Relaxed structures: Cmcm ZrSi2(001) on Pnnm InS(010)

4 cells of ZrSi2(001) on 6 of InS(010), with [310] along [100]; the film is strained by +1.3% and −3.6% in the plane and +0.6% along its normal. The learned potential PET-MAD placed the film on the substrate, for up to three pairs of terminations. DFT then relaxed up to 6 Å on each side of the interface, with the rest of the substrate held and the rest of the film rigid, and the same atoms of each slab alone.

The interface (60 In, 60 S, 56 Si and 28 Zr atoms), relaxed in r2SCAN+rVV10:
204
Lattice="0 8.9754 0 -11.8632 0 0 0 0 51.84" pbc="T T F"
S -9.901 1.839 6.638
S -5.947 1.839 6.638
S -1.993 1.839 6.638
S -9.901 6.327 6.638
S -5.947 6.327 6.638
S -1.993 6.327 6.638
In -7.928 0.785 7.622
In -3.974 0.785 7.622
In -0.019 0.785 7.622
In -7.928 5.273 7.622
In -3.974 5.273 7.622
In -0.019 5.273 7.622
In -7.908 3.924 10.049
In -3.953 3.924 10.049
In 0.001 3.924 10.049
In -7.908 8.412 10.049
In -3.953 8.412 10.049
In 0.001 8.412 10.049
S -9.886 2.329 10.384
S -5.932 2.329 10.384
S -1.977 2.329 10.384
S -9.886 6.816 10.384
S -5.932 6.816 10.384
S -1.977 6.816 10.384
S -7.909 0.085 12.481
S -3.954 0.085 12.481
S 0 0.085 12.481
S -7.909 4.572 12.481
S -3.954 4.572 12.481
S 0 4.572 12.481
In -9.886 1.684 12.842
In -5.932 1.684 12.842
In -1.977 1.684 12.842
In -9.886 6.171 12.842
In -5.932 6.171 12.842
In -1.977 6.171 12.842
In -9.886 2.804 15.392
In -5.932 2.804 15.392
In -1.977 2.804 15.392
In -9.886 7.292 15.392
In -5.932 7.292 15.392
In -1.977 7.292 15.392
S -7.909 4.403 15.752
S -3.954 4.403 15.752
S 0 4.403 15.752
S -7.909 8.891 15.752
S -3.954 8.891 15.752
S 0 8.891 15.752
S -9.886 2.159 17.831
S -5.932 2.159 17.831
S -1.977 2.159 17.831
S -9.886 6.647 17.831
S -5.932 6.647 17.831
S -1.977 6.647 17.831
In -7.909 0.56 18.192
In -3.954 0.56 18.192
In 0 0.56 18.192
In -7.909 5.048 18.192
In -3.954 5.048 18.192
In 0 5.048 18.192
In -7.909 3.928 20.742
In -3.954 3.928 20.742
In 0 3.928 20.742
In -7.909 8.415 20.742
In -3.954 8.415 20.742
In 0 8.415 20.742
S -9.886 2.328 21.102
S -5.932 2.328 21.102
S -1.977 2.328 21.102
S -9.886 6.816 21.102
S -5.932 6.816 21.102
S -1.977 6.816 21.102
S -7.909 0.085 23.181
S -3.954 0.085 23.181
S 0 0.085 23.181
S -7.909 4.572 23.181
S -3.954 4.572 23.181
S 0 4.572 23.181
In -9.886 1.684 23.541
In -5.932 1.684 23.541
In -1.977 1.684 23.541
In -9.886 6.171 23.541
In -5.932 6.171 23.541
In -1.977 6.171 23.541
In -9.886 2.804 26.092
In -5.932 2.804 26.092
In -1.977 2.804 26.092
In -9.886 7.292 26.092
In -5.932 7.292 26.092
In -1.977 7.292 26.092
S -7.909 4.403 26.452
S -3.954 4.403 26.452
S 0 4.403 26.452
S -7.909 8.891 26.452
S -3.954 8.891 26.452
S 0 8.891 26.452
S -5.931 2.212 28.532
S -9.867 6.621 28.51
S -5.974 6.639 28.493
S -9.892 2.175 28.562
S -1.892 2.204 28.577
S -2.012 6.688 28.579
In -3.896 0.66 28.825
In -0.049 5.094 28.833
In -11.824 0.483 28.946
In -7.9 0.584 28.853
In -7.895 4.955 28.922
In -4 5.031 28.933
In -7.974 8.476 31.424
In -4.19 0.003 31.457
In -11.478 4.584 31.527
In -7.805 3.964 31.606
S -5.818 7.066 31.6
S -9.556 6.341 31.741
In -11.397 8.578 31.695
S -5.992 2.114 31.794
In -4.359 4.618 31.795
S -10 2.26 32.126
S -2.099 7.561 32.27
S -1.919 2.603 32.387
Si -5.572 1.461 33.886
Si -2.819 3.791 33.998
Si -8.558 8.209 34.041
Zr -2.756 0.739 34.118
Zr -11.752 2.987 34.121
Zr -8.747 5.406 34.115
Si -11.627 5.794 34.065
Zr -5.733 7.559 34.095
Si -11.815 0.234 34.245
Si -8.958 2.612 34.175
Si -6.017 4.777 34.216
Si -2.933 6.964 34.237
Si -4.721 0.267 35.917
Zr -7.54 0.923 35.901
Si -10.358 1.39 35.876
Si -1.807 2.478 35.915
Zr -4.654 3.086 35.932
Si -7.402 3.688 35.94
Si -10.64 4.666 35.91
Si -4.493 5.833 35.915
Si -7.649 7.005 35.912
Zr -10.532 7.557 35.931
Si -1.473 8.085 35.912
Zr -1.671 5.303 35.964
Si -11.856 0.241 37.759
Zr -2.783 0.766 37.773
Si -5.656 1.422 37.774
Si -8.913 2.513 37.764
Zr -11.692 3.005 37.767
Si -2.72 3.649 37.776
Si -5.955 4.757 37.77
Zr -8.732 5.287 37.777
Si -11.596 5.877 37.768
Si -2.962 6.986 37.768
Zr -5.745 7.516 37.771
Si -8.61 8.18 37.761
Si -4.707 0.216 39.619
Zr -7.598 0.864 39.619
Si -10.366 1.382 39.618
Si -1.741 2.46 39.619
Zr -4.632 3.108 39.619
Si -7.4 3.626 39.618
Si -10.639 4.703 39.619
Zr -1.666 5.352 39.619
Si -4.435 5.87 39.618
Si -7.673 6.947 39.619
Zr -10.564 7.596 39.619
Si -1.469 8.114 39.618
Si -0.006 0.242 41.422
Zr -2.775 0.762 41.437
Si -8.903 2.486 41.422
Zr -11.673 3.006 41.437
Si -5.937 4.729 41.422
Zr -8.707 5.25 41.437
Si -2.971 6.973 41.422
Zr -5.741 7.494 41.437
Si -5.675 1.426 41.464
Si -2.709 3.67 41.464
Si -11.607 5.913 41.464
Si -8.641 8.157 41.464
Si -4.713 0.232 43.303
Zr -7.584 0.856 43.334
Si -10.375 1.392 43.335
Si -1.747 2.475 43.303
Zr -4.618 3.1 43.334
Si -7.409 3.635 43.335
Si -10.645 4.719 43.303
Zr -1.652 5.343 43.334
Si -4.443 5.879 43.335
Si -7.679 6.963 43.303
Zr -10.55 7.587 43.334
Si -1.477 8.123 43.335
Si -0.049 0.3 44.989
Si -8.947 2.543 44.989
Si -5.981 4.787 44.989
Si -3.015 7.031 44.989
Zr -2.789 0.798 45.086
Zr -11.686 3.042 45.086
Zr -8.72 5.286 45.086
Zr -5.754 7.529 45.086
Si -5.519 1.279 45.267
Si -2.554 3.523 45.267
Si -11.451 5.767 45.267
Si -8.485 8.011 45.267

The strained slab of Cmcm ZrSi2(001) alone (56 Si and 28 Zr atoms), relaxed in r2SCAN+rVV10:
84
Lattice="0 8.9754 0 -11.8632 0 0 0 0 25.6" pbc="T T F"
Si -5.551 1.31 7.165
Si -2.586 3.554 7.165
Si -11.483 5.798 7.165
Si -8.517 8.042 7.165
Zr -2.812 0.82 7.311
Zr -11.71 3.064 7.31
Zr -8.744 5.308 7.31
Zr -5.778 7.552 7.31
Si -0.068 0.313 7.382
Si -8.966 2.558 7.381
Si -6 4.801 7.382
Si -3.034 7.045 7.381
Si -4.716 0.243 9.102
Zr -7.58 0.868 9.07
Si -10.396 1.41 9.051
Si -1.75 2.487 9.102
Zr -4.614 3.111 9.07
Si -7.431 3.653 9.051
Si -10.647 4.73 9.102
Zr -1.648 5.355 9.07
Si -4.464 5.897 9.051
Si -7.681 6.974 9.102
Zr -10.545 7.599 9.07
Si -1.499 8.141 9.051
Si -5.679 1.452 10.942
Si -2.713 3.696 10.942
Si -11.611 5.939 10.942
Si -8.645 8.184 10.942
Si -0.019 0.269 10.952
Zr -2.797 0.8 10.96
Si -8.917 2.513 10.953
Zr -11.695 3.044 10.96
Si -5.951 4.756 10.953
Zr -8.729 5.288 10.96
Si -2.985 7 10.953
Zr -5.763 7.532 10.96
Si -4.712 0.24 12.801
Zr -7.603 0.888 12.801
Si -10.371 1.407 12.799
Si -1.746 2.484 12.801
Zr -4.637 3.132 12.801
Si -7.406 3.65 12.799
Si -10.644 4.728 12.801
Zr -1.672 5.376 12.801
Si -4.44 5.894 12.799
Si -7.678 6.971 12.801
Zr -10.569 7.62 12.801
Si -1.474 8.138 12.799
Si -0.011 0.266 14.604
Zr -2.78 0.786 14.618
Si -5.68 1.45 14.645
Si -8.908 2.51 14.604
Zr -11.678 3.03 14.618
Si -2.715 3.694 14.645
Si -5.942 4.753 14.604
Zr -8.712 5.274 14.618
Si -11.612 5.938 14.645
Si -2.977 6.997 14.604
Zr -5.746 7.518 14.618
Si -8.646 8.181 14.645
Si -4.718 0.256 16.484
Zr -7.589 0.88 16.515
Si -10.38 1.416 16.517
Si -1.752 2.5 16.484
Zr -4.623 3.124 16.515
Si -7.414 3.66 16.517
Si -10.65 4.744 16.484
Zr -1.657 5.368 16.515
Si -4.448 5.904 16.517
Si -7.684 6.987 16.484
Zr -10.555 7.611 16.515
Si -1.482 8.147 16.517
Si -0.054 0.324 18.171
Si -8.952 2.568 18.171
Si -5.986 4.811 18.171
Si -3.02 7.055 18.171
Zr -2.794 0.822 18.268
Zr -11.691 3.066 18.268
Zr -8.725 5.31 18.268
Zr -5.76 7.554 18.268
Si -5.524 1.303 18.449
Si -2.559 3.547 18.449
Si -11.456 5.791 18.449
Si -8.49 8.035 18.449
